Relaxed crystal structures

MnPO4·H2O (C2/c), relaxed in r2SCAN+U+rVV10:
{"group": "C2/c", "cell": {"a": 6.85, "b": 7.534, "c": 7.337, "beta": 112.51}, "sites": [["Mn", "4c", 0.25, 0.25, 0], ["H", "8f", 0.0878, 0.0228, 0.7023], ["P", "4e", 0, 0.4205, 0.25], ["O", "4e", 0, 0.9006, 0.25], ["O", "8f", 0.0335, 0.3037, 0.0939], ["O", "8f", 0.1984, 0.4623, 0.8451]]}

NaMnPO4·H2O (Pmn21), relaxed in r2SCAN+U+rVV10:
{"group": "Pmn2_1", "cell": {"a": 5.575, "b": 7.84, "c": 4.748}, "sites": [["Na", "2a", 0, 0.529, 0.92], ["Mn", "2a", 0, 0.9847, 0.0063], ["P", "2a", 0, 0.2422, 0.4467], ["O", "2a", 0, 0.2081, 0.7648], ["O", "2a", 0, 0.4335, 0.394], ["O", "4b", 0.2216, 0.1545, 0.3052], ["O", "2a", 0, 0.784, 0.3206], ["H", "4b", 0.1392, 0.7793, 0.4446]]}

MnHPO4·H2O (Ama2), relaxed in r2SCAN+U+rVV10:
{"group": "Ama2", "cell": {"a": 5.804, "b": 13.899, "c": 4.791}, "sites": [["Mn", "4b", 0.25, 0.2339, 0.982], ["P", "4b", 0.25, 0.3725, 0.4216], ["O", "4b", 0.25, 0.3592, 0.7344], ["O", "4b", 0.25, 0.4834, 0.3555], ["O", "8c", 0.4614, 0.3266, 0.2772], ["O", "4b", 0.25, 0.1111, 0.3001], ["H", "8c", 0.3838, 0.1093, 0.4235], ["H", "4b", 0.25, 0.5232, 0.5251]]}

MnHPO4·H2O (Ama2), relaxed in PBEsol:
{"group": "Ama2", "cell": {"a": 5.799, "b": 13.992, "c": 4.78}, "sites": [["Mn", "4b", 0.25, 0.2331, 0.982], ["P", "4b", 0.25, 0.371, 0.4245], ["O", "4b", 0.25, 0.3551, 0.7389], ["O", "4b", 0.25, 0.482, 0.3675], ["O", "8c", 0.4629, 0.3257, 0.2761], ["O", "4b", 0.25, 0.1118, 0.2989], ["H", "8c", 0.3856, 0.114, 0.4246], ["H", "4b", 0.25, 0.5216, 0.5415]]}

Mn(HPO4)(OH) (Cc), relaxed in r2SCAN+U+rVV10:
{"group": "Cc", "cell": {"a": 6.461, "b": 8.344, "c": 7.21, "beta": 117.66}, "sites": [["Mn", "4a", 0.25, 0.2418, 0], ["P", "4a", -0.012, 0.4009, 0.2381], ["O", "4a", -0.0041, 0.1464, 0.7457], ["O", "4a", 0.0163, 0.2992, 0.0759], ["O", "4a", 0.9742, 0.2956, 0.4058], ["O", "4a", 0.2173, 0.5083, 0.3505], ["O", "4a", 0.7821, 0.5146, 0.1433], ["H", "4a", 0.0777, 0.073, 0.692], ["H", "4a", 0.8476, 0.0371, 0.8266]]}
